Relaxed structures from a DFT study of the reaction Ge-O-H* + HfCl4 → Ge-O-HfCl3* + HCl (next cycle's ligand exchange; following O-H* + GeCl4 → O-GeCl3* + HCl and then O-GeCl3* + H2O → O-GeCl2(OH)* + HCl and then O-GeCl2(OH)* + H2O → O-GeCl(OH)2* + HCl and then O-GeCl(OH)2* + H2O → O-Ge(OH)3* + HCl; the grafted Ge is bonded to one O of the surface) on α-cristobalite SiO2(101) with 4.9 single silanols per nm²

They can include metastable forms and reference structures, such as a clean host or a free molecule. Learned potentials proposed many of the starting structures, and made any amorphous part.

A slab (GeH18O67Si32), relaxed in r2SCAN+rVV10 with the first 40 atoms held:
118
Lattice="12.8567 0 0 -2.0524 12.6918 0 0 0 25" pbc="T T F"
H 7.08 2.814 6
H 3.353 5.987 6
H -0.375 9.16 6
H 8.755 12.333 6
H 1.73 0.184 6.474
H 10.859 3.357 6.474
H 7.132 6.53 6.474
H 3.405 9.703 6.474
O 5.86 1.102 7.332
O 2.133 4.275 7.332
O 11.262 7.448 7.332
O 7.535 10.621 7.332
Si 6.589 2.542 7.355
Si 2.862 5.715 7.355
Si -0.866 8.888 7.355
Si 8.264 12.061 7.355
Si 2.254 0.294 7.843
O 9.266 0.518 7.774
Si 11.383 3.467 7.843
O 5.539 3.691 7.774
Si 7.656 6.64 7.843
O 1.812 6.864 7.774
Si 3.929 9.813 7.843
O 10.942 10.037 7.774
O 0 2.816 7.898
O 9.129 5.989 7.898
O 5.402 9.162 7.898
O 1.675 12.335 7.898
Si 5.232 0.017 8.345
O 2.383 1.84 8.29
Si 1.505 3.19 8.345
O 11.512 5.013 8.29
Si 10.634 6.363 8.345
O 7.785 8.186 8.29
Si 6.907 9.536 8.345
O 4.058 11.358 8.29
O 7.806 2.577 8.414
O 4.078 5.75 8.414
O 0.351 8.923 8.414
O 9.48 12.096 8.414
Si 5.383 4.897 8.845
Si 10.774 11.237 8.847
Si 9.104 1.718 8.85
O 10.409 2.671 8.865
O 6.681 5.854 8.861
Si 1.651 8.064 8.852
O 2.95 9.024 8.863
O -0.774 12.187 8.868
O 5.211 0.613 9.85
O 1.538 3.794 9.844
O 10.682 7.022 9.814
O 6.937 10.208 9.812
O 8.892 1.143 10.344
O 5.236 4.324 10.346
O 1.483 7.46 10.341
O 10.523 10.649 10.328
O 9.323 5.297 11.222
O 5.488 8.547 11.201
Si 4.636 0.449 11.348
Si 0.924 3.567 11.317
Si 10.049 6.741 11.265
Si 6.295 9.946 11.262
O 0.163 2.142 11.357
O 1.769 11.753 11.487
O -0.105 4.769 11.644
O 8.99 7.904 11.622
O 3.669 1.692 11.706
O 5.284 11.141 11.655
Si 9.466 1.322 11.849
Si 5.779 4.585 11.849
Si 11.084 10.795 11.836
Si 1.995 7.676 11.865
O -0.302 10.142 11.912
O 10.929 0.663 11.969
O 7.234 3.936 12.092
O 3.473 7.067 12.09
O 9.607 2.88 12.248
O 5.911 6.156 12.189
O 2.107 9.247 12.21
Si 5.01 7.488 12.335
O -1.614 12.345 12.265
O 5.869 0.504 12.396
Si 12.449 1.027 12.386
O 2.098 3.641 12.432
Si 8.788 4.266 12.358
O 11.22 6.788 12.379
O 7.473 9.932 12.369
Si 1.181 10.554 12.404
Si 8.772 9.049 12.748
Si 3.466 2.868 12.805
O 4.723 3.875 12.835
Si -0.326 5.922 12.762
O 0.962 6.895 12.837
O 10.07 10.011 12.827
Si 5.102 12.295 12.772
O 8.454 0.555 12.852
O 9.005 4.943 13.823
O 5.213 8.17 13.802
O 12.569 1.614 13.892
O 1.181 10.927 13.961
H 9.907 4.903 14.171
O -0.702 5.251 14.197
H 6.113 8.133 14.155
O 8.392 8.362 14.175
O 4.785 11.635 14.234
O 3.283 2.287 14.311
H 4.927 10.687 14.332
H 8.796 7.512 14.382
H 0.142 1.028 14.535
H -0.19 4.492 14.491
H 4.023 1.774 14.697
H 2.122 1.189 15.014
H 3.305 12.432 15.136
O 1.771 0.347 15.38
Ge 1.059 11.91 15.381
O 4.569 0.208 15.471
O 0.867 10.753 16.667
H 0.595 11.175 17.487

A slab (GeH18O67Si32), relaxed in r2SCAN+rVV10 with the first 40 atoms held:
118
Lattice="12.8567 0 0 -2.0524 12.6918 0 0 0 27.5" pbc="T T F"
H 7.08 2.814 6
H 3.353 5.987 6
H -0.375 9.16 6
H 8.755 12.333 6
H 1.73 0.184 6.474
H 10.859 3.357 6.474
H 7.132 6.53 6.474
H 3.405 9.703 6.474
O 5.86 1.102 7.332
O 2.133 4.275 7.332
O 11.262 7.448 7.332
O 7.535 10.621 7.332
Si 6.589 2.542 7.355
Si 2.862 5.715 7.355
Si -0.866 8.888 7.355
Si 8.264 12.061 7.355
Si 2.254 0.294 7.843
O 9.266 0.518 7.774
Si 11.383 3.467 7.843
O 5.539 3.691 7.774
Si 7.656 6.64 7.843
O 1.812 6.864 7.774
Si 3.929 9.813 7.843
O 10.942 10.037 7.774
O 0 2.816 7.898
O 9.129 5.989 7.898
O 5.402 9.162 7.898
O 1.675 12.335 7.898
Si 5.232 0.017 8.345
O 2.383 1.84 8.29
Si 1.505 3.19 8.345
O 11.512 5.013 8.29
Si 10.634 6.363 8.345
O 7.785 8.186 8.29
Si 6.907 9.536 8.345
O 4.058 11.358 8.29
O 7.806 2.577 8.414
O 4.078 5.75 8.414
O 0.351 8.923 8.414
O 9.48 12.096 8.414
Si 5.383 4.896 8.846
Si 10.774 11.236 8.847
Si 9.105 1.718 8.85
O 10.409 2.671 8.865
O 6.681 5.854 8.861
Si 1.65 8.063 8.853
O 2.949 9.024 8.863
O -0.774 12.187 8.868
O 1.538 3.794 9.844
O 10.683 7.022 9.814
O 6.938 10.208 9.811
O 5.21 0.612 9.85
O 8.893 1.146 10.345
O 5.235 4.325 10.346
O 1.483 7.459 10.342
O 10.522 10.648 10.328
O 9.326 5.294 11.219
O 5.488 8.547 11.199
Si 4.636 0.449 11.349
Si 0.925 3.567 11.318
Si 10.05 6.74 11.265
Si 6.296 9.946 11.261
O 0.165 2.141 11.357
O 1.767 11.754 11.49
O -0.106 4.768 11.645
O 8.988 7.902 11.62
O 3.671 1.693 11.709
O 5.284 11.141 11.653
Si 5.779 4.586 11.85
Si 11.083 10.793 11.835
Si 9.466 1.322 11.85
Si 1.994 7.675 11.865
O -0.303 10.141 11.911
O 10.93 0.665 11.969
O 7.235 3.937 12.089
O 3.473 7.067 12.091
O 5.912 6.158 12.19
O 2.107 9.246 12.21
O 9.607 2.879 12.251
Si 5.009 7.489 12.334
O -1.616 12.343 12.266
O 5.87 0.503 12.396
Si 12.45 1.026 12.387
O 2.099 3.641 12.432
Si 8.789 4.267 12.357
O 11.22 6.788 12.38
O 7.472 9.93 12.369
Si 1.18 10.553 12.405
Si 8.771 9.045 12.747
Si 3.467 2.87 12.807
O 4.724 3.876 12.836
Si -0.326 5.921 12.762
O 0.962 6.895 12.838
O 10.069 10.008 12.827
Si 5.103 12.293 12.772
O 8.455 0.553 12.853
O 9.003 4.948 13.821
O 5.212 8.173 13.8
O 12.57 1.613 13.893
O 1.177 10.922 13.964
H 9.904 4.907 14.172
O -0.702 5.25 14.198
H 6.112 8.138 14.153
O 8.393 8.355 14.173
O 4.786 11.63 14.233
O 3.284 2.29 14.312
H 4.918 10.68 14.324
H 8.788 7.5 14.37
H 0.146 1.027 14.535
H -0.193 4.487 14.487
H 4.022 1.776 14.698
H 2.121 1.189 15.014
H 3.302 12.43 15.138
O 1.768 0.347 15.375
Ge 1.055 11.908 15.38
O 4.565 0.207 15.469
O 0.863 10.754 16.669
H 0.593 11.178 17.489

A slab (Cl4GeH18HfO67Si32), relaxed in r2SCAN+rVV10 with the first 40 atoms held:
123
Lattice="12.8567 0 0 -2.0524 12.6918 0 0 0 27.5" pbc="T T F"
H 7.08 2.814 6
H 3.353 5.987 6
H -0.375 9.16 6
H 8.755 12.333 6
H 1.73 0.184 6.474
H 10.859 3.357 6.474
H 7.132 6.53 6.474
H 3.405 9.703 6.474
O 5.86 1.102 7.332
O 2.133 4.275 7.332
O 11.262 7.448 7.332
O 7.535 10.621 7.332
Si 6.589 2.542 7.355
Si 2.862 5.715 7.355
Si -0.866 8.888 7.355
Si 8.264 12.061 7.355
Si 2.254 0.294 7.843
O 9.266 0.518 7.774
Si 11.383 3.467 7.843
O 5.539 3.691 7.774
Si 7.656 6.64 7.843
O 1.812 6.864 7.774
Si 3.929 9.813 7.843
O 10.942 10.037 7.774
O 0 2.816 7.898
O 9.129 5.989 7.898
O 5.402 9.162 7.898
O 1.675 12.335 7.898
Si 5.232 0.017 8.345
O 2.383 1.84 8.29
Si 1.505 3.19 8.345
O 11.512 5.013 8.29
Si 10.634 6.363 8.345
O 7.785 8.186 8.29
Si 6.907 9.536 8.345
O 4.058 11.358 8.29
O 7.806 2.577 8.414
O 4.078 5.75 8.414
O 0.351 8.923 8.414
O 9.48 12.096 8.414
Si 9.107 1.721 8.848
Si 10.773 11.235 8.846
O 10.411 2.674 8.864
Si 5.38 4.895 8.853
O 6.682 5.848 8.863
Si 1.649 8.065 8.855
O 2.952 9.021 8.864
O -0.775 12.187 8.869
O 5.235 0.631 9.84
O 1.544 3.798 9.842
O 10.681 7.004 9.821
O 6.926 10.188 9.822
O 8.921 1.15 10.345
O 10.511 10.635 10.32
O 5.202 4.335 10.357
O 1.459 7.5 10.358
O 9.332 5.247 11.213
O 5.547 8.443 11.196
Si 4.62 0.364 11.306
O 0.172 2.102 11.302
Si 0.93 3.532 11.307
Si 10.049 6.697 11.268
Si 6.308 9.869 11.274
O 1.783 11.641 11.304
O 8.983 7.852 11.629
O 3.617 1.565 11.701
O -0.103 4.717 11.665
O 5.251 11.023 11.692
Si 11.068 10.756 11.829
Si 9.472 1.307 11.86
Si 5.743 4.519 11.875
Si 1.972 7.667 11.887
O -0.315 10.103 11.903
O 10.942 0.669 12.017
O 7.219 3.9 12.045
O 3.455 7.059 12.058
O 9.582 2.853 12.307
O 5.841 6.072 12.306
O 2.072 9.223 12.324
Si 1.168 10.558 12.342
O -1.618 12.306 12.26
O 5.825 0.373 12.386
Si 12.481 1.008 12.363
O 2.104 3.561 12.424
Si 8.76 4.243 12.36
O 11.221 6.743 12.38
Si 4.991 7.443 12.352
O 7.485 9.883 12.377
Si 5.102 12.237 12.744
O 8.454 0.476 12.797
Si 3.448 2.744 12.801
O 4.724 3.717 12.835
Si -0.331 5.876 12.777
O 0.957 6.85 12.843
Si 8.776 8.99 12.766
O 10.069 9.967 12.824
O -0.128 1.63 13.848
O 8.931 4.975 13.804
O 5.131 8.201 13.786
O 1.167 11.229 13.801
H 9.782 4.856 14.246
O -0.699 5.214 14.216
O 8.435 8.294 14.19
O 4.878 11.565 14.246
O 3.308 2.114 14.303
H 8.729 7.385 14.321
H 5.973 8.129 14.253
H 4.799 10.597 14.28
H 0.201 0.995 14.5
H -0.205 4.439 14.497
H 2.424 1.85 14.589
H 4.395 0.93 15.251
Cl 6.861 1.853 15.254
Ge 1.04 11.735 15.438
O 1.666 0.089 15.539
O 4.536 0.062 15.694
H 1.293 0.018 16.426
Hf 4.642 12.448 16.381
Cl 3.886 10.128 16.611
O 0.809 10.524 16.639
Cl 6.928 12.044 16.679
H 1.665 10.136 16.895
Cl 6.112 0.46 18.522

A slab (Cl4GeH18HfO67Si32), relaxed in r2SCAN+rVV10 with the first 40 atoms held:
123
Lattice="12.8567 0 0 -2.0524 12.6918 0 0 0 27.5" pbc="T T F"
H 7.08 2.814 6
H 3.353 5.987 6
H -0.375 9.16 6
H 8.755 12.333 6
H 1.73 0.184 6.474
H 10.859 3.357 6.474
H 7.132 6.53 6.474
H 3.405 9.703 6.474
O 5.86 1.102 7.332
O 2.133 4.275 7.332
O 11.262 7.448 7.332
O 7.535 10.621 7.332
Si 6.589 2.542 7.355
Si 2.862 5.715 7.355
Si -0.866 8.888 7.355
Si 8.264 12.061 7.355
Si 2.254 0.294 7.843
O 9.266 0.518 7.774
Si 11.383 3.467 7.843
O 5.539 3.691 7.774
Si 7.656 6.64 7.843
O 1.812 6.864 7.774
Si 3.929 9.813 7.843
O 10.942 10.037 7.774
O 0 2.816 7.898
O 9.129 5.989 7.898
O 5.402 9.162 7.898
O 1.675 12.335 7.898
Si 5.232 0.017 8.345
O 2.383 1.84 8.29
Si 1.505 3.19 8.345
O 11.512 5.013 8.29
Si 10.634 6.363 8.345
O 7.785 8.186 8.29
Si 6.907 9.536 8.345
O 4.058 11.358 8.29
O 7.806 2.577 8.414
O 4.078 5.75 8.414
O 0.351 8.923 8.414
O 9.48 12.096 8.414
Si 1.646 8.064 8.849
Si 10.777 11.238 8.845
Si 9.102 1.717 8.855
O 10.409 2.668 8.865
Si 5.381 4.897 8.85
O 6.683 5.849 8.863
O 2.953 9.016 8.866
O -0.774 12.191 8.866
O 5.249 0.656 9.828
O 1.547 3.781 9.85
O 10.658 7.001 9.826
O 6.968 10.177 9.824
O 8.879 1.141 10.349
O 1.415 7.478 10.336
O 10.563 10.647 10.331
O 5.202 4.362 10.362
O 5.574 8.429 11.173
O 1.801 11.621 11.208
Si 4.624 0.353 11.282
O 0.1 2.119 11.291
Si 0.913 3.516 11.31
O 9.353 5.246 11.263
Si 10.06 6.703 11.293
Si 6.349 9.849 11.271
O 3.618 1.54 11.703
O -0.085 4.73 11.663
O 9 7.857 11.683
O 5.286 11.009 11.65
Si 1.961 7.642 11.849
Si 11.092 10.815 11.845
Si 9.422 1.28 11.87
Si 5.732 4.54 11.882
O 10.892 0.632 11.991
O 3.441 7.007 11.962
O -0.291 10.17 12.003
O 7.205 3.923 12.058
O 9.541 2.825 12.315
Si 4.953 7.452 12.304
O 2.096 9.202 12.254
Si 1.241 10.568 12.305
O -1.624 12.367 12.27
O 5.816 0.325 12.373
Si 12.412 1.035 12.367
O 2.075 3.496 12.441
Si 8.752 4.234 12.387
O 5.81 6.086 12.359
O 11.255 6.762 12.377
O 7.498 9.849 12.4
Si 5.08 12.179 12.738
O 8.408 0.456 12.836
Si 3.445 2.722 12.799
O 4.703 3.725 12.817
Si -0.316 5.876 12.785
Si 8.829 9.015 12.811
O 10.084 10.038 12.832
O 0.977 6.848 12.852
O 5.073 8.349 13.659
O 1.455 11.283 13.74
O 12.554 1.687 13.845
O 8.889 4.924 13.85
H 4.898 10.394 14.075
H 9.771 4.958 14.241
O -0.691 5.203 14.214
O 4.799 11.364 14.173
O 3.305 2.117 14.309
O 8.734 8.403 14.299
H -0.273 4.368 14.447
H 8.347 7.532 14.417
H 0.085 1.114 14.524
H 4.73 8.085 14.52
H 4.156 1.969 14.765
H 2.198 0.994 14.948
O 1.677 0.226 15.287
Ge 0.654 11.513 15.26
Cl 6.188 1.372 15.423
H -1.13 10.119 15.645
O -0.183 10.105 15.826
O 2.084 11.786 16.295
Cl 4.173 9.469 16.44
Hf 4.452 11.859 16.374
Cl 6.758 11.971 16.648
H 1.864 11.912 17.231
Cl 3.871 12.342 18.607

A slab (Cl4GeH18HfO67Si32), relaxed in r2SCAN+rVV10 with the first 40 atoms held:
123
Lattice="12.8567 0 0 -2.0524 12.6918 0 0 0 27.5" pbc="T T F"
H 7.08 2.814 6
H 3.353 5.987 6
H -0.375 9.16 6
H 8.755 12.333 6
H 1.73 0.184 6.474
H 10.859 3.357 6.474
H 7.132 6.53 6.474
H 3.405 9.703 6.474
O 5.86 1.102 7.332
O 2.133 4.275 7.332
O 11.262 7.448 7.332
O 7.535 10.621 7.332
Si 6.589 2.542 7.355
Si 2.862 5.715 7.355
Si -0.866 8.888 7.355
Si 8.264 12.061 7.355
Si 2.254 0.294 7.843
O 9.266 0.518 7.774
Si 11.383 3.467 7.843
O 5.539 3.691 7.774
Si 7.656 6.64 7.843
O 1.812 6.864 7.774
Si 3.929 9.813 7.843
O 10.942 10.037 7.774
O 0 2.816 7.898
O 9.129 5.989 7.898
O 5.402 9.162 7.898
O 1.675 12.335 7.898
Si 5.232 0.017 8.345
O 2.383 1.84 8.29
Si 1.505 3.19 8.345
O 11.512 5.013 8.29
Si 10.634 6.363 8.345
O 7.785 8.186 8.29
Si 6.907 9.536 8.345
O 4.058 11.358 8.29
O 7.806 2.577 8.414
O 4.078 5.75 8.414
O 0.351 8.923 8.414
O 9.48 12.096 8.414
Si 9.106 1.72 8.849
Si 5.382 4.898 8.845
Si 10.774 11.235 8.849
O 10.411 2.672 8.866
O 6.683 5.851 8.862
Si 1.648 8.062 8.854
O 2.95 9.021 8.864
O -0.775 12.188 8.867
O 5.214 0.628 9.848
O 1.547 3.789 9.845
O 10.682 7.007 9.82
O 6.941 10.2 9.815
O 8.897 1.149 10.343
O 5.219 4.337 10.35
O 1.463 7.462 10.342
O 10.526 10.644 10.329
O 9.367 5.238 11.222
O 5.535 8.465 11.163
Si 4.633 0.354 11.329
O 0.197 2.085 11.323
Si 0.938 3.519 11.313
Si 10.068 6.696 11.274
Si 6.314 9.88 11.26
O 1.786 11.643 11.339
O 8.993 7.839 11.644
O -0.101 4.698 11.673
O 5.262 11.036 11.674
Si 9.473 1.289 11.85
O 3.639 1.553 11.782
Si 11.078 10.759 11.843
Si 5.785 4.559 11.851
Si 1.99 7.635 11.866
O -0.306 10.104 11.922
O 10.943 0.643 11.954
O 7.242 3.909 12.04
O 3.477 7.03 12.036
O 9.594 2.834 12.301
O 5.899 6.114 12.263
Si 5.004 7.458 12.321
O 2.094 9.195 12.264
O -1.619 12.305 12.294
O 5.848 0.374 12.397
Si 12.463 0.999 12.373
O 2.126 3.569 12.42
Si 8.789 4.231 12.362
O 11.25 6.749 12.376
O 7.484 9.874 12.369
Si 1.189 10.527 12.359
O 8.471 0.464 12.811
Si 3.49 2.797 12.794
O 4.739 3.803 12.822
Si -0.316 5.865 12.78
O 0.985 6.823 12.839
Si 8.778 8.989 12.769
O 10.072 9.96 12.824
Si 5.118 12.223 12.756
O 8.956 4.948 13.813
O 5.137 8.213 13.757
O 1.252 11.096 13.849
O -0.256 1.651 13.853
H 9.81 4.842 14.25
O -0.688 5.204 14.218
H 5.983 8.153 14.22
O 8.414 8.309 14.195
H 4.788 10.541 14.229
O 4.883 11.51 14.234
O 3.392 2.223 14.34
H 8.755 7.426 14.373
H -0.256 4.38 14.464
H -0.013 1.042 14.565
H 2.099 1.064 15.022
H 3.779 2.822 14.991
H 4.557 0.788 15.165
Cl 6.848 1.754 15.331
O 1.731 0.237 15.382
Ge 0.975 11.764 15.424
O 2.51 12.665 15.699
Hf 4.621 12.292 16.419
Cl 3.789 10.013 16.575
O 0.639 10.599 16.64
Cl 6.903 11.86 16.675
H 1.446 10.108 16.861
Cl 6.12 0.294 18.566

A slab (Cl4GeH18HfO67Si32), relaxed in r2SCAN+rVV10 with the first 40 atoms held:
123
Lattice="12.8567 0 0 -2.0524 12.6918 0 0 0 27.5" pbc="T T F"
H 7.08 2.814 6
H 3.353 5.987 6
H -0.375 9.16 6
H 8.755 12.333 6
H 1.73 0.184 6.474
H 10.859 3.357 6.474
H 7.132 6.53 6.474
H 3.405 9.703 6.474
O 5.86 1.102 7.332
O 2.133 4.275 7.332
O 11.262 7.448 7.332
O 7.535 10.621 7.332
Si 6.589 2.542 7.355
Si 2.862 5.715 7.355
Si -0.866 8.888 7.355
Si 8.264 12.061 7.355
Si 2.254 0.294 7.843
O 9.266 0.518 7.774
Si 11.383 3.467 7.843
O 5.539 3.691 7.774
Si 7.656 6.64 7.843
O 1.812 6.864 7.774
Si 3.929 9.813 7.843
O 10.942 10.037 7.774
O 0 2.816 7.898
O 9.129 5.989 7.898
O 5.402 9.162 7.898
O 1.675 12.335 7.898
Si 5.232 0.017 8.345
O 2.383 1.84 8.29
Si 1.505 3.19 8.345
O 11.512 5.013 8.29
Si 10.634 6.363 8.345
O 7.785 8.186 8.29
Si 6.907 9.536 8.345
O 4.058 11.358 8.29
O 7.806 2.577 8.414
O 4.078 5.75 8.414
O 0.351 8.923 8.414
O 9.48 12.096 8.414
Si 9.101 1.72 8.844
Si 5.383 4.894 8.842
Si 10.776 11.24 8.838
O 10.412 2.666 8.868
O 6.681 5.852 8.863
Si 1.651 8.062 8.86
O 2.95 9.024 8.863
O -0.775 12.193 8.868
O 5.25 0.62 9.845
O 10.642 7.017 9.819
O 6.946 10.196 9.818
O 1.539 3.779 9.854
O 8.865 1.14 10.332
O 5.236 4.288 10.328
O 10.531 10.661 10.318
O 1.493 7.471 10.356
O 5.619 8.449 11.22
Si 4.731 0.373 11.35
O 9.514 5.177 11.282
Si 10.126 6.673 11.309
Si 6.386 9.867 11.293
O 0.302 2.058 11.404
Si 1.014 3.516 11.356
O 1.937 11.637 11.441
O 5.346 11.017 11.749
O 10.993 0.57 11.772
Si 9.518 1.236 11.803
O 3.715 1.557 11.766
Si 5.882 4.485 11.801
O -0.045 4.654 11.768
O 9.001 7.737 11.771
O -0.197 10.113 11.756
Si -1.682 10.728 11.794
O 7.346 3.823 11.918
Si 2.068 7.614 11.871
O 3.559 7.005 11.991
O 5.995 6.043 12.186
Si 12.474 0.911 12.299
O 9.712 2.763 12.296
O 11.371 6.784 12.324
Si 5.094 7.377 12.318
O 2.159 9.168 12.307
O -1.551 12.268 12.308
O 5.976 0.446 12.382
O 2.235 3.581 12.418
Si 8.867 4.153 12.361
O 7.604 9.864 12.352
Si 1.251 10.498 12.364
O 8.579 0.428 12.836
Si 3.584 2.79 12.807
O 4.885 3.727 12.815
Si -0.246 5.879 12.824
Si 8.885 8.98 12.804
O 10.223 9.881 12.767
Si 5.184 12.225 12.805
O 1.094 6.783 12.857
O 8.879 4.769 13.849
O 5.247 8.011 13.806
O 12.371 1.45 13.87
O 1.078 10.99 13.878
H 11.712 2.155 13.981
O 3.415 2.259 14.341
H 9.717 4.979 14.276
O -0.71 5.323 14.267
H 6.05 7.79 14.291
O 8.636 8.419 14.303
O 4.805 11.679 14.296
H 5.302 10.941 14.66
H 4.177 1.817 14.757
H -0.145 4.762 14.821
H 2.326 1.306 14.914
H 9.035 8.922 15.021
H 3.3 12.3 15.182
O 1.857 0.486 15.271
Ge 1.028 11.863 15.371
O 4.568 0.063 15.547
Cl 10.369 11.255 15.606
Hf -0.106 0.911 16.147
Cl 0.732 3.189 16.117
Cl 10.465 1.508 16.222
O 0.681 10.83 16.707
H -0.264 10.627 16.756
Cl 0.418 0.52 18.37

A slab (GeH18O67Si32), relaxed in r2SCAN+rVV10 with the first 40 atoms held:
118
Lattice="12.8567 0 0 -2.0524 12.6918 0 0 0 27.5" pbc="T T F"
H 7.08 2.814 6
H 3.353 5.987 6
H -0.375 9.16 6
H 8.755 12.333 6
H 1.73 0.184 6.474
H 10.859 3.357 6.474
H 7.132 6.53 6.474
H 3.405 9.703 6.474
O 5.86 1.102 7.332
O 2.133 4.275 7.332
O 11.262 7.448 7.332
O 7.535 10.621 7.332
Si 6.589 2.542 7.355
Si 2.862 5.715 7.355
Si -0.866 8.888 7.355
Si 8.264 12.061 7.355
Si 2.254 0.294 7.843
O 9.266 0.518 7.774
Si 11.383 3.467 7.843
O 5.539 3.691 7.774
Si 7.656 6.64 7.843
O 1.812 6.864 7.774
Si 3.929 9.813 7.843
O 10.942 10.037 7.774
O 0 2.816 7.898
O 9.129 5.989 7.898
O 5.402 9.162 7.898
O 1.675 12.335 7.898
Si 5.232 0.017 8.345
O 2.383 1.84 8.29
Si 1.505 3.19 8.345
O 11.512 5.013 8.29
Si 10.634 6.363 8.345
O 7.785 8.186 8.29
Si 6.907 9.536 8.345
O 4.058 11.358 8.29
O 7.806 2.577 8.414
O 4.078 5.75 8.414
O 0.351 8.923 8.414
O 9.48 12.096 8.414
Si 10.773 11.233 8.841
Si 9.108 1.719 8.853
O 10.408 2.677 8.862
Si 5.379 4.893 8.855
O 6.681 5.848 8.863
Si 1.65 8.067 8.853
O 2.954 9.02 8.864
O -0.779 12.188 8.867
O 5.238 0.644 9.836
O 1.512 3.824 9.827
O 10.677 7.021 9.816
O 6.939 10.188 9.818
O 10.527 10.588 10.301
O 8.945 1.148 10.353
O 5.203 4.335 10.363
O 1.464 7.51 10.36
O 9.254 5.359 11.236
O 5.506 8.536 11.249
Si 4.614 0.426 11.311
Si 0.89 3.64 11.298
Si 10.018 6.783 11.261
Si 6.285 9.957 11.269
O 1.73 11.727 11.301
O 0.076 2.246 11.374
O -0.106 4.866 11.626
O 8.994 7.985 11.598
O 5.274 11.163 11.61
O 3.624 1.658 11.665
Si 11.067 10.825 11.801
Si 9.44 1.365 11.882
Si 5.716 4.555 11.887
Si 1.964 7.738 11.885
O -0.33 10.166 11.986
O 10.905 0.73 12.125
O 7.192 3.947 12.106
O 3.432 7.112 12.108
O -1.632 12.402 12.077
O 9.576 2.936 12.242
O 5.82 6.123 12.263
O 2.081 9.302 12.268
O 5.792 0.414 12.414
Si 12.463 1.071 12.377
O 2.09 3.68 12.377
Si 8.738 4.308 12.365
O 11.174 6.828 12.393
Si 4.974 7.493 12.373
O 7.458 9.973 12.383
Si 1.173 10.636 12.358
Si 8.765 9.103 12.748
O 8.376 0.621 12.835
Si 3.401 2.814 12.777
Si -0.354 5.99 12.766
O 10.046 10.105 12.844
Si 5.082 12.276 12.782
O 4.692 3.775 12.865
O 0.921 6.976 12.863
O 8.951 4.991 13.831
O 5.137 8.176 13.844
O 1.269 11.283 13.829
O -0.023 1.542 13.895
O 3.094 2.174 14.248
H 9.842 4.923 14.199
O -0.723 5.307 14.198
H 6.031 8.206 14.207
O 8.445 8.392 14.175
O 4.968 11.569 14.229
H 8.786 7.502 14.319
H 4.738 10.635 14.251
H 2.142 2.088 14.399
H 0.106 0.776 14.488
H -0.122 4.659 14.574
H 11.019 11.025 14.886
O -1.306 11.811 15.064
Ge 0.401 11.456 15.343
H 3.479 0.774 15.579
O 3.155 0.096 16.195
O 0.403 9.964 16.243
H 1.288 9.624 16.405

A slab (Cl3GeH17HfO67Si32), relaxed in r2SCAN+rVV10 with the first 40 atoms held:
121
Lattice="12.8567 0 0 -2.0524 12.6918 0 0 0 27.5" pbc="T T F"
H 7.08 2.814 6
H 3.353 5.987 6
H -0.375 9.16 6
H 8.755 12.333 6
H 1.73 0.184 6.474
H 10.859 3.357 6.474
H 7.132 6.53 6.474
H 3.405 9.703 6.474
O 5.86 1.102 7.332
O 2.133 4.275 7.332
O 11.262 7.448 7.332
O 7.535 10.621 7.332
Si 6.589 2.542 7.355
Si 2.862 5.715 7.355
Si -0.866 8.888 7.355
Si 8.264 12.061 7.355
Si 2.254 0.294 7.843
O 9.266 0.518 7.774
Si 11.383 3.467 7.843
O 5.539 3.691 7.774
Si 7.656 6.64 7.843
O 1.812 6.864 7.774
Si 3.929 9.813 7.843
O 10.942 10.037 7.774
O 0 2.816 7.898
O 9.129 5.989 7.898
O 5.402 9.162 7.898
O 1.675 12.335 7.898
Si 5.232 0.017 8.345
O 2.383 1.84 8.29
Si 1.505 3.19 8.345
O 11.512 5.013 8.29
Si 10.634 6.363 8.345
O 7.785 8.186 8.29
Si 6.907 9.536 8.345
O 4.058 11.358 8.29
O 7.806 2.577 8.414
O 4.078 5.75 8.414
O 0.351 8.923 8.414
O 9.48 12.096 8.414
Si 5.381 4.897 8.849
Si 10.777 11.238 8.845
Si 9.1 1.716 8.853
O 10.408 2.666 8.866
O 6.683 5.849 8.863
Si 1.647 8.065 8.853
O 2.955 9.016 8.865
O -0.774 12.19 8.866
O 5.244 0.636 9.84
O 1.555 3.792 9.843
O 10.655 6.995 9.828
O 6.983 10.19 9.817
O 8.857 1.138 10.344
O 10.556 10.645 10.329
O 5.205 4.346 10.355
O 1.426 7.501 10.351
O 5.598 8.417 11.13
Si 4.625 0.338 11.299
O 0.102 2.116 11.25
Si 0.912 3.515 11.297
O 9.356 5.243 11.278
Si 10.067 6.699 11.299
Si 6.361 9.839 11.256
O 1.791 11.616 11.251
O 5.289 10.988 11.646
O 3.64 1.538 11.728
O -0.089 4.725 11.653
O 9.011 7.857 11.693
Si 11.086 10.824 11.843
O 10.89 0.623 11.943
Si 9.42 1.27 11.856
Si 5.735 4.535 11.873
Si 1.962 7.659 11.871
O 3.452 7.041 11.981
O -0.307 10.168 12.008
O 7.205 3.912 12.06
Si 12.402 1.044 12.335
O 9.536 2.811 12.312
O 5.823 6.086 12.324
Si 4.978 7.458 12.279
O 2.075 9.212 12.311
O -1.627 12.379 12.256
O 5.823 0.288 12.389
O 2.071 3.489 12.43
Si 8.752 4.224 12.393
O 11.266 6.76 12.378
O 7.497 9.843 12.396
Si 1.213 10.576 12.357
Si 5.097 12.155 12.735
O 8.424 0.43 12.835
Si 3.445 2.733 12.806
O 4.699 3.74 12.817
Si -0.31 5.865 12.784
Si 8.834 9.02 12.813
O 10.074 10.059 12.838
O 0.987 6.831 12.855
O 5.16 8.347 13.633
O 12.498 1.708 13.807
O 1.377 11.3 13.796
O 8.888 4.897 13.863
H 4.985 10.336 14.03
H 9.776 4.958 14.239
O -0.688 5.177 14.204
O 4.843 11.299 14.175
O 3.286 2.159 14.325
O 8.739 8.426 14.309
H -0.304 4.319 14.41
H 8.307 7.579 14.445
H 4.633 8.178 14.43
H 0.127 1.17 14.46
H 4.129 1.991 14.786
H 2.126 1.077 14.928
O 1.532 0.331 15.186
Ge 0.459 11.581 15.288
Cl 6.129 1.24 15.373
H -1.408 10.247 15.406
O -0.492 10.194 15.703
Cl 3.474 9.232 15.951
Hf 3.66 11.643 16.055
O 1.787 11.853 16.381
Cl 4.761 11.76 18.08
